Relaxed structures from a DFT study of interstitial H at the coincidence interface of RuAl(110) with Ti(0001)

They can include metastable forms and reference structures, such as a clean host or a free molecule. Learned potentials proposed many of the starting structures, and made any amorphous part.

A periodic cell (Al60HRu60Ti72), relaxed in r2SCAN with the first 38 atoms held:
193
Lattice="8.9482 4.2182 0 -2.9827 12.6547 0 -0.1492 -0.9537 22.2344" pbc="T T T"
Ti 2.856 1.254 19.24
Ti 2.778 13.701 19.25
Ti -0.05 1.439 19.283
Ti -1.22 3.969 19.327
Ti 4.975 8.47 19.323
Ti 6.72 10.925 19.283
Ti 3.974 11.203 19.319
Ti 5.659 13.474 19.33
Ti 6.041 5.853 19.366
Ti 3.259 6.085 19.406
Ti 0.498 6.358 19.377
Ti 2.273 8.807 19.404
Ti -0.477 9.043 19.405
Ti 7.348 3.346 19.546
Ti 4.458 3.516 19.536
Ti 1.592 3.727 19.467
Ti 1.17 11.446 19.471
Ti -1.696 11.624 19.53
Ru 5.856 7.551 21.419
Ru 5.816 11.782 21.43
Ru -0.094 3.385 21.458
Ru 2.894 3.369 21.535
Ru -0.136 7.584 21.454
Ru 2.866 7.565 21.456
Ru -0.166 11.747 21.544
Ru 2.815 11.728 21.479
Ru -0.139 -0.886 21.566
Ru 5.859 3.344 21.566
Al 1.38 1.241 21.705
Al 4.337 1.221 21.696
Al -1.605 5.46 21.748
Al 4.301 13.88 21.736
Al 4.407 5.44 21.793
Al 7.379 5.45 21.752
Al 1.424 5.458 21.792
Al -1.681 9.682 21.786
Al 1.304 9.677 21.804
Al 4.324 9.673 21.759
Ru 0.037 2.194 1.521
Ru 3.005 2.184 1.504
Al 1.525 4.298 1.51
Al 4.505 4.291 1.536
Al 7.478 4.292 1.544
Ru 0.025 6.403 1.539
Ru 6.011 6.41 1.547
Al -1.484 8.509 1.494
Al 1.51 8.513 1.5
Al 4.505 8.515 1.491
Al 7.493 8.518 1.489
Ru 5.988 10.62 1.532
Al -1.48 12.731 1.536
Al 1.503 12.726 1.513
Al 4.48 12.724 1.491
Ru 2.989 14.829 1.514
Ru 5.961 14.83 1.54
Ru 3.023 6.405 1.559
Ru -0.001 10.616 1.562
Ru 3 10.619 1.552
Ru 0.018 0.071 3.63
Al 1.52 2.182 3.647
Al 4.491 2.18 3.646
Ru 0.031 4.294 3.613
Ru 3.009 4.292 3.626
Ru 5.987 4.289 3.633
Ru 0.017 8.507 3.611
Ru 3.006 8.511 3.609
Ru 5.995 8.515 3.606
Ru 0.016 12.722 3.623
Ru 2.999 12.722 3.616
Ru 5.979 12.722 3.61
Al -1.466 6.401 3.664
Al 1.516 6.402 3.667
Al 4.508 6.403 3.668
Al 7.491 6.402 3.659
Al -1.486 10.614 3.671
Al 1.505 10.615 3.673
Al 4.496 10.616 3.668
Al 4.483 14.833 3.658
Al 1.528 4.296 5.726
Al 4.497 4.294 5.741
Al 7.474 4.293 5.738
Al -1.477 8.511 5.714
Al 1.514 8.514 5.716
Al 4.499 8.515 5.708
Al 7.497 8.515 5.703
Al -1.482 12.727 5.727
Al 1.5 12.727 5.715
Al 4.49 12.727 5.715
Ru 0.026 2.186 5.755
Ru 3.004 2.186 5.753
Ru 0.029 6.408 5.772
Ru 3.01 6.41 5.763
Ru 5.992 6.406 5.76
Ru 0.012 10.616 5.774
Ru 3 10.618 5.772
Ru 5.991 10.622 5.769
Ru 3 14.838 5.757
Ru 5.979 14.835 5.767
Al 1.516 2.185 7.84
Al 4.484 2.188 7.846
Ru 0.043 4.298 7.838
Ru 0.014 8.511 7.843
Ru 3.008 8.512 7.841
Ru 6.014 8.514 7.807
Ru -0.003 12.72 7.841
Ru 2.982 12.724 7.825
Ru 5.98 12.725 7.841
Ru 0.008 0.063 7.867
Ru 3.018 4.311 7.873
Ru 5.993 4.291 7.878
Al -1.457 6.403 7.888
Al 1.525 6.406 7.891
Al 4.512 6.403 7.87
Al 7.487 6.397 7.854
Al -1.486 10.614 7.892
Al 1.501 10.615 7.892
Al 4.495 10.619 7.88
Al 4.485 14.832 7.869
Al 1.501 8.503 9.848
Al 4.584 8.513 9.797
Al 7.538 8.491 9.826
Al 1.454 12.734 9.829
Al 4.431 12.718 9.823
Al 1.557 4.291 9.878
Al 4.516 4.295 9.916
Al 7.467 4.282 9.921
Al -1.492 8.497 9.864
Al -1.517 12.724 9.875
Ru 0.038 2.19 10.056
Ru 2.987 2.179 10.053
Ru 3.045 6.418 10.105
Ru 6.023 6.429 10.092
Ru 2.966 14.809 10.076
Ru 0.039 6.386 10.193
Ru -0.004 10.625 10.202
Ru 2.991 10.603 10.167
Ru 5.993 10.597 10.164
Ru 5.95 14.786 10.15
H 3.34 7.674 11.291
Ti 4.401 2.037 12.077
Ti 1.516 2.198 12.074
Ti 7.582 6.571 12.097
Ti 4.291 14.488 12.134
Ti 4.757 6.771 12.248
Ti 6.386 9.164 12.217
Ti 3.656 9.459 12.247
Ti 5.398 11.877 12.235
Ti 2.635 12.139 12.218
Ti -0.035 -0.111 12.348
Ti 0.223 4.736 12.285
Ti -0.823 7.305 12.327
Ti 0.93 9.763 12.303
Ti -1.833 10.034 12.277
Ti -0.153 12.357 12.264
Ti 6.004 4.306 12.383
Ti 3.098 4.513 12.356
Ti 1.879 6.987 12.358
Ti 2.895 1.3 14.507
Ti 0.062 1.521 14.531
Ti 5.556 13.462 14.535
Ti 2.743 13.721 14.501
Ti 7.396 3.371 14.636
Ti 4.532 3.595 14.638
Ti 1.682 3.814 14.615
Ti -1.146 4.026 14.586
Ti 6.195 5.94 14.581
Ti 3.37 6.139 14.622
Ti 5.009 8.473 14.606
Ti 2.216 8.703 14.618
Ti -0.58 8.959 14.59
Ti 6.669 10.825 14.588
Ti 3.881 11.096 14.562
Ti 1.097 11.353 14.606
Ti -1.691 11.592 14.635
Ti 0.535 6.349 14.668
Ti 4.334 1.963 16.976
Ti 1.473 2.182 16.987
Ti 7.589 6.617 16.995
Ti 4.799 6.865 17.03
Ti -0.79 7.395 17.023
Ti 6.479 9.257 17.019
Ti 3.677 9.513 17.003
Ti 0.886 9.743 17.038
Ti -1.914 9.955 17.038
Ti 5.332 11.852 16.977
Ti 2.515 12.06 17.013
Ti 4.206 14.396 17
Ti -0.133 -0.187 17.094
Ti 5.977 4.254 17.117
Ti 3.147 4.498 17.116
Ti 0.339 4.756 17.082
Ti 2.013 7.136 17.07
Ti -0.292 12.261 17.064

A periodic cell (Al60HRu60Ti72), relaxed in r2SCAN with the first 38 atoms held:
193
Lattice="8.9482 4.2182 0 -2.9827 12.6547 0 -0.1492 -0.9537 22.2344" pbc="T T T"
Ti 2.856 1.254 19.24
Ti 2.778 13.701 19.25
Ti -0.05 1.439 19.283
Ti -1.22 3.969 19.327
Ti 4.975 8.47 19.323
Ti 6.72 10.925 19.283
Ti 3.974 11.203 19.319
Ti 5.659 13.474 19.33
Ti 6.041 5.853 19.366
Ti 3.259 6.085 19.406
Ti 0.498 6.358 19.377
Ti 2.273 8.807 19.404
Ti -0.477 9.043 19.405
Ti 7.348 3.346 19.546
Ti 4.458 3.516 19.536
Ti 1.592 3.727 19.467
Ti 1.17 11.446 19.471
Ti -1.696 11.624 19.53
Ru 5.856 7.551 21.419
Ru 5.816 11.782 21.43
Ru -0.094 3.385 21.458
Ru 2.894 3.369 21.535
Ru -0.136 7.584 21.454
Ru 2.866 7.565 21.456
Ru -0.166 11.747 21.544
Ru 2.815 11.728 21.479
Ru -0.139 -0.886 21.566
Ru 5.859 3.344 21.566
Al 1.38 1.241 21.705
Al 4.337 1.221 21.696
Al -1.605 5.46 21.748
Al 4.301 13.88 21.736
Al 4.407 5.44 21.793
Al 7.379 5.45 21.752
Al 1.424 5.458 21.792
Al -1.681 9.682 21.786
Al 1.304 9.677 21.804
Al 4.324 9.673 21.759
Ru 0.037 2.194 1.521
Ru 3.005 2.184 1.504
Al 1.525 4.297 1.511
Al 4.506 4.291 1.536
Al 7.478 4.292 1.544
Ru 0.026 6.403 1.539
Ru 6.012 6.409 1.547
Al -1.484 8.508 1.494
Al 1.511 8.512 1.5
Al 4.506 8.515 1.491
Al 7.493 8.518 1.489
Ru 5.988 10.619 1.532
Al -1.48 12.731 1.538
Al 1.503 12.726 1.514
Al 4.482 12.724 1.492
Ru 2.989 14.829 1.515
Ru 5.961 14.829 1.54
Ru 3.024 6.405 1.56
Ru -0.001 10.616 1.562
Ru 3 10.618 1.552
Ru 0.018 0.071 3.631
Al 1.52 2.182 3.646
Al 4.492 2.18 3.646
Ru 0.03 4.294 3.614
Ru 3.01 4.291 3.627
Ru 5.989 4.289 3.633
Ru 0.017 8.506 3.611
Ru 3.007 8.51 3.61
Ru 5.995 8.514 3.607
Ru 0.017 12.723 3.624
Ru 3 12.722 3.616
Ru 5.98 12.722 3.612
Al -1.466 6.4 3.664
Al 1.517 6.401 3.667
Al 4.508 6.402 3.669
Al 7.492 6.402 3.659
Al -1.485 10.614 3.671
Al 1.506 10.614 3.672
Al 4.496 10.616 3.668
Al 4.484 14.833 3.657
Al 1.527 4.296 5.724
Al 4.507 4.294 5.743
Al 7.475 4.292 5.743
Al -1.472 8.51 5.718
Al 1.512 8.512 5.715
Al 4.502 8.514 5.708
Al 7.495 8.513 5.709
Al -1.482 12.726 5.728
Al 1.503 12.727 5.715
Al 4.489 12.726 5.717
Ru 0.028 2.184 5.755
Ru 3.004 2.186 5.752
Ru 0.03 6.406 5.771
Ru 3.011 6.406 5.767
Ru 5.993 6.405 5.761
Ru 0.015 10.615 5.773
Ru 3 10.617 5.772
Ru 5.992 10.621 5.769
Ru 3.002 14.838 5.757
Ru 5.98 14.834 5.765
Al 1.517 2.183 7.841
Al 4.489 2.185 7.843
Ru 0.05 4.301 7.838
Al 7.489 6.4 7.848
Ru 3.009 8.509 7.832
Ru 6.007 8.512 7.817
Ru 0.001 12.718 7.836
Ru 2.978 12.721 7.83
Ru 5.98 12.721 7.837
Ru 0.01 0.063 7.872
Ru 3.024 4.303 7.866
Ru 5.999 4.291 7.894
Al -1.457 6.401 7.884
Al 1.531 6.406 7.892
Al 4.508 6.402 7.873
Ru 0.023 8.507 7.851
Al -1.482 10.606 7.885
Al 1.502 10.611 7.894
Al 4.495 10.616 7.881
Al 4.486 14.829 7.865
Al 4.552 8.501 9.816
Al 7.537 8.499 9.822
Al 1.44 12.731 9.842
Al 4.433 12.717 9.822
Al 1.567 4.302 9.878
Al 4.514 4.306 9.921
Al 7.485 4.275 9.949
Al -1.495 8.487 9.857
Al 1.533 8.502 9.866
Al -1.506 12.701 9.862
Ru 0.033 2.214 10.041
Ru 2.992 2.193 10.041
Ru 6.027 6.434 10.085
Ru 2.963 14.808 10.071
Ru 5.953 14.77 10.123
Ru 0.039 6.387 10.185
Ru 3.044 6.45 10.154
Ru 0.001 10.595 10.183
Ru 2.997 10.617 10.169
Ru 5.991 10.591 10.16
H 1.406 0.419 11.641
Ti 4.406 2.04 12.072
Ti 1.506 2.224 12.056
Ti 7.565 6.586 12.084
Ti 4.299 14.507 12.114
Ti 4.713 6.773 12.172
Ti 6.37 9.174 12.209
Ti 3.641 9.42 12.225
Ti -1.82 10.049 12.244
Ti 5.417 11.88 12.229
Ti 2.669 12.139 12.212
Ti 0.218 4.752 12.267
Ti 1.926 7.024 12.325
Ti -0.812 7.316 12.318
Ti 0.949 9.768 12.309
Ti -0.104 12.35 12.294
Ti -0.083 -0.107 12.423
Ti 5.987 4.3 12.388
Ti 3.095 4.525 12.354
Ti 2.887 1.296 14.516
Ti 0.045 1.534 14.55
Ti 5.554 13.471 14.522
Ti 2.739 13.713 14.498
Ti 4.515 3.594 14.647
Ti 1.674 3.815 14.593
Ti -1.147 4.038 14.577
Ti 6.186 5.945 14.565
Ti 3.373 6.148 14.62
Ti 0.554 6.364 14.643
Ti 5.008 8.467 14.587
Ti 2.217 8.704 14.628
Ti -0.588 8.967 14.585
Ti 6.682 10.828 14.586
Ti 3.891 11.084 14.558
Ti 1.105 11.343 14.625
Ti 7.361 3.363 14.668
Ti -1.695 11.576 14.655
Ti 4.337 1.96 16.975
Ti 1.473 2.187 16.984
Ti 7.583 6.617 16.992
Ti 4.799 6.865 17.021
Ti -0.784 7.39 17.021
Ti 6.475 9.256 17.017
Ti 3.679 9.512 17
Ti 0.883 9.741 17.042
Ti -1.918 9.95 17.036
Ti 5.335 11.853 16.975
Ti 2.519 12.057 17.015
Ti 4.205 14.39 16.999
Ti -0.134 -0.185 17.103
Ti 5.969 4.26 17.121
Ti 3.141 4.496 17.12
Ti 0.338 4.76 17.075
Ti 2.011 7.133 17.071
Ti -0.292 12.261 17.068

A periodic cell (Al60HRu60Ti72), relaxed in r2SCAN with the first 38 atoms held:
193
Lattice="8.9482 4.2182 0 -2.9827 12.6547 0 -0.1492 -0.9537 22.2344" pbc="T T T"
Ti 2.856 1.254 19.24
Ti 2.778 13.701 19.25
Ti -0.05 1.439 19.283
Ti -1.22 3.969 19.327
Ti 4.975 8.47 19.323
Ti 6.72 10.925 19.283
Ti 3.974 11.203 19.319
Ti 5.659 13.474 19.33
Ti 6.041 5.853 19.366
Ti 3.259 6.085 19.406
Ti 0.498 6.358 19.377
Ti 2.273 8.807 19.404
Ti -0.477 9.043 19.405
Ti 7.348 3.346 19.546
Ti 4.458 3.516 19.536
Ti 1.592 3.727 19.467
Ti 1.17 11.446 19.471
Ti -1.696 11.624 19.53
Ru 5.856 7.551 21.419
Ru 5.816 11.782 21.43
Ru -0.094 3.385 21.458
Ru 2.894 3.369 21.535
Ru -0.136 7.584 21.454
Ru 2.866 7.565 21.456
Ru -0.166 11.747 21.544
Ru 2.815 11.728 21.479
Ru -0.139 -0.886 21.566
Ru 5.859 3.344 21.566
Al 1.38 1.241 21.705
Al 4.337 1.221 21.696
Al -1.605 5.46 21.748
Al 4.301 13.88 21.736
Al 4.407 5.44 21.793
Al 7.379 5.45 21.752
Al 1.424 5.458 21.792
Al -1.681 9.682 21.786
Al 1.304 9.677 21.804
Al 4.324 9.673 21.759
Ru 0.033 2.187 1.522
Ru 3.001 2.179 1.504
Al 1.52 4.291 1.51
Al 4.502 4.285 1.534
Al 7.475 4.286 1.544
Ru 0.022 6.396 1.539
Ru 6.008 6.403 1.548
Al -1.488 8.502 1.494
Al 1.507 8.506 1.5
Al 4.5 8.509 1.492
Al 7.489 8.511 1.489
Ru 5.984 10.612 1.533
Al -1.484 12.725 1.538
Al 1.497 12.72 1.514
Al 4.477 12.718 1.492
Ru 2.986 14.823 1.514
Ru 5.958 14.823 1.54
Ru 3.02 6.399 1.56
Ru -0.004 10.609 1.562
Ru 2.996 10.612 1.551
Ru 0.013 0.06 3.633
Al 1.513 2.171 3.647
Al 4.483 2.169 3.645
Ru 0.022 4.283 3.614
Ru 3.002 4.281 3.623
Ru 5.982 4.279 3.631
Ru 0.01 8.494 3.611
Ru 2.998 8.498 3.612
Ru 5.987 8.502 3.607
Ru 0.008 12.711 3.626
Ru 2.988 12.711 3.615
Ru 5.972 12.71 3.61
Al -1.474 6.388 3.665
Al 1.509 6.39 3.668
Al 4.5 6.391 3.67
Al 7.484 6.391 3.66
Al -1.492 10.601 3.67
Al 1.498 10.602 3.672
Al 4.486 10.604 3.668
Al 4.476 14.821 3.657
Al 1.518 4.279 5.72
Al 4.493 4.278 5.735
Al 7.465 4.276 5.74
Al -1.478 8.491 5.717
Al 1.498 8.493 5.719
Al 4.489 8.497 5.71
Al 7.481 8.498 5.709
Al -1.486 12.71 5.736
Al 1.485 12.709 5.72
Al 4.471 12.71 5.704
Ru 0.017 2.168 5.755
Ru 2.994 2.167 5.754
Ru 0.019 6.388 5.773
Ru 3 6.389 5.77
Ru 5.982 6.389 5.762
Ru 0.004 10.594 5.771
Ru 2.986 10.598 5.774
Ru 5.977 10.604 5.769
Ru 2.988 14.822 5.755
Ru 5.97 14.818 5.765
Al 1.508 2.155 7.841
Al 4.474 2.158 7.844
Ru 0.037 4.275 7.832
Ru 2.99 8.487 7.838
Ru 5.989 8.488 7.819
Ru 2.969 12.701 7.824
Ru 5.951 12.703 7.813
Ru -0.005 0.045 7.872
Ru 3.012 4.279 7.862
Ru 5.978 4.275 7.879
Al -1.475 6.375 7.88
Al 1.517 6.381 7.897
Al 4.492 6.382 7.88
Al 7.478 6.378 7.854
Ru 0.006 8.484 7.866
Al -1.5 10.59 7.886
Al 1.487 10.59 7.9
Al 4.476 10.591 7.885
Ru -0.011 12.685 7.859
Al 4.469 14.817 7.863
Al -1.576 8.448 9.819
Al 4.529 8.475 9.82
Al 7.527 8.466 9.816
Al 1.442 12.707 9.845
Al 4.418 12.705 9.817
Al 1.556 4.264 9.862
Al 4.505 4.279 9.912
Al 7.458 4.263 9.926
Al 1.528 8.476 9.882
Al -1.522 12.694 9.888
Ru 0.034 2.172 10.059
Ru 2.982 2.156 10.054
Ru 6.017 6.417 10.095
Ru 2.952 14.797 10.066
Ru 5.931 14.773 10.122
Ru 0.014 6.35 10.184
Ru 3.029 6.409 10.175
Ru -0.026 10.581 10.158
Ru 2.977 10.604 10.185
Ru 5.964 10.56 10.155
H -0.409 9.25 11.29
Ti 4.402 2.045 12.078
Ti 1.517 2.211 12.078
Ti 7.584 6.588 12.097
Ti 4.304 14.512 12.104
Ti 4.74 6.784 12.201
Ti 6.424 9.195 12.206
Ti 3.697 9.454 12.242
Ti 5.44 11.914 12.216
Ti 2.681 12.165 12.224
Ti 3.1 4.535 12.345
Ti 0.25 4.757 12.253
Ti -0.76 7.379 12.296
Ti -1.829 10.055 12.289
Ti -0.138 12.376 12.293
Ti -0.037 -0.094 12.364
Ti 6.001 4.312 12.383
Ti 1.966 7.052 12.351
Ti 1.031 9.836 12.386
Ti 2.901 1.323 14.512
Ti 0.069 1.541 14.534
Ti 5.565 13.482 14.525
Ti 2.765 13.747 14.501
Ti 7.406 3.384 14.636
Ti 4.536 3.613 14.642
Ti 1.697 3.838 14.613
Ti -1.118 4.048 14.576
Ti 6.206 5.959 14.571
Ti 3.394 6.156 14.63
Ti 0.559 6.378 14.636
Ti 5.037 8.482 14.59
Ti 2.247 8.726 14.644
Ti -0.557 8.999 14.62
Ti 6.7 10.854 14.568
Ti 3.9 11.101 14.551
Ti 1.119 11.4 14.642
Ti -1.678 11.614 14.645
Ti 4.342 1.965 16.975
Ti 1.477 2.193 16.985
Ti 7.594 6.627 16.991
Ti 4.808 6.873 17.025
Ti -0.778 7.398 17.013
Ti 6.488 9.264 17.012
Ti 3.693 9.519 17.006
Ti -1.911 9.964 17.036
Ti 5.344 11.857 16.971
Ti 2.533 12.066 17.017
Ti 4.213 14.406 17
Ti -0.129 -0.178 17.098
Ti 5.981 4.263 17.116
Ti 3.153 4.5 17.12
Ti 0.348 4.768 17.075
Ti 2.014 7.137 17.07
Ti 0.897 9.755 17.053
Ti -0.288 12.268 17.071

A periodic cell (Al60HRu60Ti72), relaxed in r2SCAN with the first 38 atoms held:
193
Lattice="8.9482 4.2182 0 -2.9827 12.6547 0 -0.1492 -0.9537 22.2344" pbc="T T T"
Ti 2.856 1.254 19.24
Ti 2.778 13.701 19.25
Ti -0.05 1.439 19.283
Ti -1.22 3.969 19.327
Ti 4.975 8.47 19.323
Ti 6.72 10.925 19.283
Ti 3.974 11.203 19.319
Ti 5.659 13.474 19.33
Ti 6.041 5.853 19.366
Ti 3.259 6.085 19.406
Ti 0.498 6.358 19.377
Ti 2.273 8.807 19.404
Ti -0.477 9.043 19.405
Ti 7.348 3.346 19.546
Ti 4.458 3.516 19.536
Ti 1.592 3.727 19.467
Ti 1.17 11.446 19.471
Ti -1.696 11.624 19.53
Ru 5.856 7.551 21.419
Ru 5.816 11.782 21.43
Ru -0.094 3.385 21.458
Ru 2.894 3.369 21.535
Ru -0.136 7.584 21.454
Ru 2.866 7.565 21.456
Ru -0.166 11.747 21.544
Ru 2.815 11.728 21.479
Ru -0.139 -0.886 21.566
Ru 5.859 3.344 21.566
Al 1.38 1.241 21.705
Al 4.337 1.221 21.696
Al -1.605 5.46 21.748
Al 4.301 13.88 21.736
Al 4.407 5.44 21.793
Al 7.379 5.45 21.752
Al 1.424 5.458 21.792
Al -1.681 9.682 21.786
Al 1.304 9.677 21.804
Al 4.324 9.673 21.759
Ru 0.038 2.198 1.521
Ru 3.007 2.188 1.504
Al 1.526 4.3 1.511
Al 4.507 4.294 1.535
Al 7.48 4.295 1.543
Ru 0.027 6.407 1.539
Ru 6.013 6.413 1.547
Al -1.482 8.511 1.493
Al 1.513 8.515 1.5
Al 4.507 8.518 1.491
Al 7.495 8.521 1.488
Ru 5.99 10.623 1.531
Al -1.479 12.734 1.537
Al 1.505 12.729 1.512
Al 4.484 12.727 1.49
Ru 2.991 14.832 1.514
Ru 5.963 14.833 1.541
Ru 3.025 6.408 1.56
Ru 0.001 10.62 1.563
Ru 3.002 10.622 1.552
Ru 0.019 0.077 3.63
Al 1.523 2.188 3.646
Al 4.495 2.186 3.644
Ru 0.033 4.301 3.613
Ru 3.013 4.298 3.626
Ru 5.991 4.295 3.632
Ru 0.021 8.512 3.611
Ru 3.011 8.517 3.61
Ru 5.999 8.522 3.606
Ru 0.021 12.729 3.622
Ru 3.003 12.728 3.615
Ru 5.984 12.728 3.61
Al -1.462 6.407 3.664
Al 1.52 6.408 3.667
Al 4.511 6.41 3.67
Al 7.495 6.409 3.66
Al -1.482 10.62 3.672
Al 1.509 10.62 3.674
Al 4.5 10.622 3.668
Al 4.488 14.839 3.657
Al 1.529 4.304 5.723
Al 4.508 4.304 5.739
Al 7.475 4.301 5.739
Al -1.465 8.518 5.716
Al 1.517 8.522 5.716
Al 4.507 8.523 5.709
Al 7.5 8.523 5.71
Al -1.477 12.735 5.72
Al 1.507 12.734 5.713
Al 4.497 12.734 5.714
Ru 0.032 2.194 5.755
Ru 3.011 2.194 5.752
Ru 0.035 6.415 5.772
Ru 3.014 6.416 5.768
Ru 5.997 6.415 5.761
Ru 0.018 10.622 5.776
Ru 3.006 10.628 5.772
Ru 5.998 10.63 5.77
Ru 3.005 14.843 5.753
Ru 5.984 14.842 5.769
Al 1.526 2.194 7.846
Ru 0.055 4.31 7.842
Al 7.494 6.406 7.846
Ru 3.015 8.522 7.833
Ru 6.017 8.523 7.819
Ru 0.001 12.728 7.83
Ru 2.992 12.735 7.825
Ru 5.994 12.735 7.835
Ru 0.019 0.074 7.859
Al 4.49 2.195 7.851
Ru 3.022 4.313 7.865
Ru 5.993 4.293 7.881
Al -1.448 6.412 7.888
Al 1.534 6.418 7.894
Al 4.513 6.411 7.869
Ru 0.027 8.521 7.854
Al -1.48 10.622 7.9
Al 1.51 10.624 7.892
Al 4.505 10.628 7.879
Al 4.494 14.844 7.872
Al 4.563 8.514 9.81
Al 7.548 8.507 9.829
Al 1.444 12.742 9.816
Al 4.462 12.738 9.814
Al 1.571 4.306 9.882
Al 4.508 4.314 9.92
Al 7.476 4.298 9.908
Al -1.48 8.51 9.872
Al 1.546 8.521 9.862
Al -1.511 12.738 9.867
Ru 2.978 14.856 10.046
Ru 0.043 2.204 10.052
Ru 2.997 2.188 10.063
Ru 6.034 6.442 10.076
Ru 3.054 6.463 10.144
Ru 0.052 6.405 10.19
Ru 0.008 10.636 10.203
Ru 3.008 10.639 10.159
Ru 6.004 10.602 10.163
Ru 5.956 14.804 10.165
H 2.795 13.759 11.382
Ti 1.499 2.19 12.073
Ti 7.564 6.572 12.086
Ti 4.341 2.029 12.179
Ti 4.705 6.748 12.152
Ti 6.35 9.151 12.209
Ti 3.607 9.38 12.211
Ti 5.391 11.844 12.237
Ti -0.053 -0.124 12.336
Ti 0.212 4.723 12.282
Ti 1.903 6.996 12.302
Ti -0.844 7.265 12.336
Ti 0.9 9.717 12.304
Ti -1.85 10.005 12.286
Ti 2.592 12.058 12.255
Ti -0.186 12.341 12.262
Ti 4.311 14.466 12.251
Ti 6.001 4.279 12.37
Ti 3.093 4.497 12.37
Ti 2.862 1.278 14.518
Ti 0.037 1.508 14.525
Ti 2.725 13.688 14.529
Ti 4.532 3.587 14.649
Ti 1.675 3.793 14.608
Ti -1.153 4.024 14.577
Ti 6.167 5.931 14.556
Ti 3.357 6.142 14.615
Ti 0.551 6.344 14.642
Ti 4.993 8.45 14.582
Ti 2.203 8.694 14.618
Ti -0.593 8.943 14.602
Ti 6.665 10.8 14.595
Ti 3.873 11.056 14.553
Ti 1.065 11.328 14.614
Ti -1.725 11.571 14.632
Ti 5.553 13.423 14.554
Ti 7.379 3.367 14.653
Ti 4.331 1.96 16.986
Ti 1.463 2.181 16.991
Ti 7.58 6.608 16.987
Ti 4.794 6.855 17.018
Ti -0.793 7.382 17.024
Ti 6.47 9.244 17.019
Ti 3.675 9.5 17
Ti 0.883 9.733 17.043
Ti -1.916 9.948 17.041
Ti 5.326 11.841 16.978
Ti 2.514 12.049 17.012
Ti 4.205 14.395 17.015
Ti -0.131 -0.19 17.096
Ti 5.973 4.254 17.115
Ti 3.139 4.492 17.118
Ti 0.334 4.754 17.077
Ti 2.006 7.128 17.065
Ti -0.296 12.253 17.061
